Relaxed point defects in ZnHgAs2P2 (P21/c)

Each is one defect in a periodic cell, named by the atoms that it adds and removes. Nearby atoms may have rearranged, and its site needn't be the most stable one. Unless it was free, the lattice is the bulk crystal's, which may come from another functional.

P in place of one Hg atom (As16Hg7P17Zn8, charge -1), loosely relaxed in r2SCAN:
48
Lattice="1.6996 7.5341 -7.8363 -1.6996 7.5341 7.8363 7.744 0 7.8797" pbc="T T T"
Zn 1.656 5.587 -4.779
P 1.699 9.465 -4.796
As 3.132 7.639 -4.553
As 3.739 7.774 -2.128
Hg 6.215 7.035 -1.674
P 0.712 2.012 -0.917
Zn 0.738 5.804 -0.814
P 0.895 9.422 -0.818
Zn 0.783 13.258 -0.776
As 2.183 3.758 -0.613
As 2.282 11.301 -0.504
P 2.152 7.682 -0.421
P 7.228 7.386 0.664
As 2.945 3.07 1.612
Hg 3.352 8.245 1.765
As 3.068 10.886 1.763
As 5.554 6.973 2.229
Hg 5.307 4.236 2.262
Hg 5.191 12.327 2.317
P 0.049 9.505 3.034
Zn -0.031 5.477 3.056
P 1.411 3.546 3.337
As 1.325 7.57 3.35
P 1.383 11.212 3.319
As 6.394 7.517 4.459
P 6.399 11.423 4.539
P 6.367 3.91 4.576
P 7.721 5.631 4.806
Zn 7.846 9.531 4.826
Hg 2.566 10.486 5.54
Hg 2.572 2.801 5.647
As 2.08 7.916 5.645
As 4.671 4.29 6.139
As 4.722 11.836 6.104
Hg 4.487 7.007 6.305
P 0.314 7.834 7.214
As 5.538 11.284 8.338
As 5.414 3.803 8.414
P 5.612 7.39 8.565
Zn 6.867 1.822 8.728
P 6.856 5.605 8.738
Zn 6.995 9.304 8.711
P 6.845 13.187 8.74
P 1.134 8.232 9.16
As 3.908 7.362 10.162
As 4.893 7.476 12.356
Zn 6.131 9.584 12.561
P 6.122 5.525 12.695

P in place of one Zn atom (As16Hg8P17Zn7, charge +1), loosely relaxed in r2SCAN:
48
Lattice="1.6996 7.5341 -7.8363 -1.6996 7.5341 7.8363 7.744 0 7.8797" pbc="T T T"
P 1.92 9.556 -4.777
Zn 1.583 5.494 -4.706
As 3.018 7.524 -4.418
As 3.863 7.963 -2.175
Hg 6.06 6.793 -1.477
P 0.881 1.878 -0.87
P 0.871 9.418 -0.876
Zn 0.736 13.287 -0.853
Zn 0.828 5.739 -0.719
P 2.176 7.689 -0.613
As 2.223 11.308 -0.617
As 2.292 3.726 -0.539
P 7.284 7.416 0.695
Hg 3.542 8.294 1.423
As 3.259 3.04 1.612
As 2.971 10.869 1.675
Hg 5.304 4.407 2.347
As 5.627 7.04 2.289
Hg 5.239 11.95 2.329
P -0.049 9.424 3.042
P 1.739 3.635 3.205
P -0.347 5.584 3.22
As 1.23 7.429 3.306
P 1.329 11.094 3.309
As 6.477 7.612 4.501
P 6.399 3.956 4.649
P 6.409 11.502 4.563
Zn 7.959 9.666 4.745
P 7.73 5.656 4.922
Hg 2.603 3.022 5.516
Hg 2.489 10.43 5.534
As 2.098 7.783 5.589
Hg 4.539 6.898 6.208
As 4.735 11.715 6.156
As 4.779 4.242 6.282
P 0.426 7.634 7.18
As 5.564 11.321 8.418
As 5.597 3.783 8.536
P 5.507 7.469 8.539
Zn 6.978 9.349 8.688
Zn 7.063 1.79 8.774
P 6.889 13.2 8.758
P 6.838 5.778 8.887
Hg 1.494 7.905 9.407
As 3.806 7.067 10.067
As 4.429 7.721 12.318
P 5.803 5.898 12.658
Zn 6.086 9.581 12.651

P in place of one Zn atom (As16Hg8P17Zn7, charge +3), relaxed in r2SCAN:
48
Lattice="1.6996 7.5341 -7.8363 -1.6996 7.5341 7.8363 7.744 0 7.8797" pbc="T T T"
P 1.661 9.527 -4.784
Zn 1.589 5.502 -4.749
As 2.975 7.625 -4.454
As 3.867 7.949 -2.224
Hg 6.208 6.907 -1.614
P 0.877 1.873 -0.86
P 0.869 9.394 -0.864
Zn 0.854 5.741 -0.833
Zn 0.821 13.296 -0.803
As 2.249 3.742 -0.565
P 2.199 7.682 -0.63
As 2.2 11.283 -0.514
P 7.272 7.386 0.653
Hg 3.531 8.239 1.442
As 2.964 3.471 1.732
As 2.989 10.809 1.734
As 5.62 7.007 2.236
Hg 5.343 4.367 2.318
Hg 5.167 12.073 2.268
P -0.137 5.54 3.093
P -0.008 9.437 3.053
P 1.35 11.115 3.341
P 1.301 3.748 3.368
As 1.364 7.501 3.367
As 6.445 7.53 4.458
P 6.364 11.376 4.492
P 6.383 3.879 4.614
Zn 7.827 9.55 4.819
P 7.706 5.601 4.855
Hg 2.541 10.45 5.563
As 2.156 7.82 5.68
Hg 2.589 2.96 5.893
As 4.744 11.765 6.121
As 4.766 4.286 6.22
Hg 4.589 6.959 6.227
P 0.479 7.687 7.266
As 5.545 11.281 8.373
As 5.5 3.719 8.472
P 5.576 7.417 8.564
Zn 6.992 1.754 8.698
Zn 7.002 9.316 8.704
P 6.877 13.174 8.717
P 6.859 5.65 8.781
Hg 1.517 8.3 9.535
As 3.828 7.133 10.057
As 4.733 7.547 12.263
P 5.99 5.598 12.625
Zn 6.145 9.569 12.653

P in place of one Zn atom (As16Hg8P17Zn7, charge -1), loosely relaxed in r2SCAN:
48
Lattice="1.6996 7.5341 -7.8363 -1.6996 7.5341 7.8363 7.744 0 7.8797" pbc="T T T"
P 1.907 9.506 -4.797
Zn 1.604 5.515 -4.712
As 3.064 7.52 -4.383
As 3.893 8.042 -2.152
Hg 6.081 6.791 -1.504
P 0.877 1.87 -0.897
P 0.863 9.407 -0.881
Zn 0.729 13.321 -0.933
Zn 0.789 5.765 -0.709
P 2.198 7.693 -0.608
As 2.182 11.318 -0.608
As 2.242 3.748 -0.509
P 7.317 7.412 0.672
As 3.288 3.031 1.584
Hg 3.203 8.16 1.746
As 3.005 10.85 1.651
Hg 5.25 4.587 2.281
As 5.623 7.181 2.263
Hg 5.207 12.008 2.32
P 1.652 3.663 3.089
P -0.647 5.076 3.145
P 0.089 9.401 3.062
P 1.365 11.174 3.26
As 1.348 7.434 3.452
As 6.48 7.572 4.511
P 6.406 3.937 4.56
P 6.351 11.462 4.551
Zn 7.942 9.635 4.734
P 7.736 5.626 4.908
Hg 2.475 3.188 5.446
Hg 2.428 10.763 5.542
As 2.243 8.068 5.635
As 4.783 4.169 6.192
Hg 4.472 6.802 6.184
As 4.74 11.706 6.235
P 0.482 7.652 7.095
As 5.556 3.762 8.497
P 5.55 7.413 8.534
As 5.579 11.325 8.482
Zn 7.003 9.319 8.742
P 6.93 13.22 8.746
Zn 7.059 1.776 8.753
P 6.811 5.678 8.903
Hg 1.45 7.876 9.378
As 3.81 7.096 10.036
As 4.484 7.68 12.285
P 5.768 5.786 12.607
Zn 6.142 9.58 12.589

P in place of one Zn atom (As16Hg8P17Zn7, charge -3), loosely relaxed in r2SCAN:
48
Lattice="1.6996 7.5341 -7.8363 -1.6996 7.5341 7.8363 7.744 0 7.8797" pbc="T T T"
Zn 1.656 5.529 -4.775
P 1.634 9.345 -4.756
As 3.106 7.575 -4.452
As 3.906 8.108 -2.211
Hg 6.181 6.967 -1.636
Zn 0.902 5.798 -1.066
P 0.919 1.862 -0.874
P 0.907 9.393 -0.855
Zn 0.847 13.355 -0.716
As 2.216 3.792 -0.637
P 2.261 7.69 -0.612
As 2.199 11.309 -0.478
P 7.28 7.413 0.639
As 2.793 3.559 1.751
Hg 3.218 8.116 1.832
As 3.07 10.789 1.759
Hg 5.231 4.393 2.241
As 5.595 7.075 2.212
Hg 5.257 12.149 2.33
P 0.073 9.415 3.077
P 1.383 11.165 3.303
P 0.922 3.754 3.385
As 1.296 7.466 3.515
P 6.411 3.823 4.511
As 6.368 7.442 4.489
P 6.346 11.379 4.65
P 7.709 5.58 4.725
Zn 7.774 9.479 4.841
Hg 2.339 3.296 5.523
Hg 2.474 10.725 5.577
As 2.242 8.074 5.681
As 4.749 4.048 6.118
Hg 4.359 6.646 6.117
As 4.711 11.791 6.23
P 0.573 7.721 7.272
P 5.645 7.363 8.336
P 6.972 5.654 8.401
As 5.588 11.3 8.436
As 5.633 3.801 8.465
Zn 7.025 1.76 8.696
Zn 7.035 9.255 8.728
P 6.896 13.232 8.747
Hg 1.762 8.525 9.545
As 4.051 7.186 10.084
P 6.988 5.107 10.786
As 4.844 7.406 12.416
Zn 6.174 9.508 12.639
P 6.032 5.45 12.869

P in place of one Zn atom (As16Hg8P17Zn7, charge +2, atomic moments summing to 0.5 μB), relaxed in r2SCAN:
48
Lattice="1.6996 7.5341 -7.8363 -1.6996 7.5341 7.8363 7.744 0 7.8797" pbc="T T T"
P 1.731 9.535 -4.773
Zn 1.594 5.487 -4.738
As 2.999 7.602 -4.453
As 3.871 7.982 -2.217
Hg 6.151 6.872 -1.569
P 0.878 1.873 -0.855
Zn 0.855 5.753 -0.852
P 0.874 9.41 -0.865
Zn 0.787 13.31 -0.756
As 2.259 3.741 -0.566
P 2.196 7.691 -0.634
As 2.204 11.303 -0.522
P 7.27 7.403 0.673
Hg 3.491 8.23 1.466
As 3.044 3.362 1.699
As 3.004 10.821 1.728
Hg 5.331 4.39 2.327
As 5.612 7.03 2.255
Hg 5.239 12.017 2.299
P -0.023 9.414 3.036
P -0.205 5.447 3.073
P 1.433 3.715 3.338
As 1.286 7.423 3.324
P 1.347 11.091 3.332
As 6.456 7.556 4.47
P 6.395 3.894 4.613
P 6.385 11.441 4.559
P 7.714 5.616 4.85
Zn 7.855 9.595 4.804
As 2.117 7.778 5.635
Hg 2.527 10.402 5.556
Hg 2.561 3.016 5.773
As 4.711 11.75 6.142
As 4.765 4.275 6.213
Hg 4.548 6.941 6.204
P 0.473 7.677 7.261
As 5.537 11.293 8.39
As 5.555 3.778 8.462
P 5.556 7.44 8.52
Zn 7.003 1.783 8.724
P 6.886 5.727 8.693
Zn 6.99 9.329 8.689
P 6.859 13.183 8.755
Hg 1.565 8.211 9.514
As 3.856 7.104 10.072
As 4.658 7.582 12.317
P 5.936 5.696 12.743
Zn 6.139 9.564 12.653
